Relaxed surfaces of ScCoSi (P4/nmm)

Miller indices refer to the conventional cell with roughly a = 3.9 Å, c = 6.0 Å. A slab's termination, or an adsorbate's site, needn't be the most stable one. Unless it was free, the lattice is the bulk crystal's, which may come from another functional.

A (001) slab (4 Co, 4 Sc and 4 Si atoms), relaxed in RPBE:
12
Lattice="3.8198 0 0 0 3.8198 0 0 0 25.457" pbc="T T F"
Sc 0.955 0.955 7.546
Si 2.865 2.865 8.164
Co 2.865 0.955 9.506
Co 0.955 2.865 9.506
Si 0.955 0.955 10.869
Sc 2.865 2.865 11.582
Sc 0.955 0.955 13.875
Si 2.865 2.865 14.588
Co 2.865 0.955 15.951
Co 0.955 2.865 15.951
Si 0.955 0.955 17.293
Sc 2.865 2.865 17.911

A (001) slab with N added as an adsorbate (8 Co, 1 N, 8 Sc and 8 Si atoms), relaxed in RPBE with the first 16 atoms held:
25
Lattice="3.8198 3.8198 0 -3.8198 3.8198 0 0 0 25.457" pbc="T T F"
Sc 0.955 0.955 6.296
Sc 0.955 4.775 6.296
Si -0.955 2.865 6.914
Si 2.865 2.865 6.914
Co -0.955 0.955 8.256
Co -2.865 2.865 8.256
Co 0.955 2.865 8.256
Co -0.955 4.775 8.256
Si 0.955 0.955 9.619
Si 0.955 4.775 9.619
Sc -0.955 2.865 10.332
Sc 2.865 2.865 10.332
Sc 0.955 0.955 12.625
Sc 0.955 4.775 12.625
Si -0.955 2.865 13.338
Si 2.865 2.865 13.338
Co -0.912 4.775 14.622
Co 0.957 2.879 14.696
Co 2.857 4.775 14.718
Co 0.957 6.67 14.696
Si 0.903 0.955 15.912
Si 1.001 4.775 16.061
Sc -1.078 3.079 16.856
Sc -1.078 6.47 16.856
N -2.143 4.775 17.507

A (001) slab with N added as an adsorbate (8 Co, 1 N, 8 Sc and 8 Si atoms), relaxed in RPBE with the first 16 atoms held:
25
Lattice="3.8198 3.8198 0 -3.8198 3.8198 0 0 0 25.457" pbc="T T F"
Sc 0.955 0.955 6.296
Sc 0.955 4.775 6.296
Si -0.955 2.865 6.914
Si 2.865 2.865 6.914
Co -0.955 0.955 8.256
Co -2.865 2.865 8.256
Co 0.955 2.865 8.256
Co -0.955 4.775 8.256
Si 0.955 0.955 9.619
Si 0.955 4.775 9.619
Sc -0.955 2.865 10.332
Sc 2.865 2.865 10.332
Sc 0.955 0.955 12.625
Sc 0.955 4.775 12.625
Si -0.955 2.865 13.338
Si 2.865 2.865 13.338
Co 0.956 2.88 14.709
Co -0.94 4.776 14.709
Co 2.836 4.772 14.652
Co 0.953 6.656 14.652
Si 0.987 0.987 15.91
Si 0.933 4.753 16.068
Sc -1.01 2.81 16.804
Sc 3.047 3.047 16.904
N 0.606 0.606 17.56
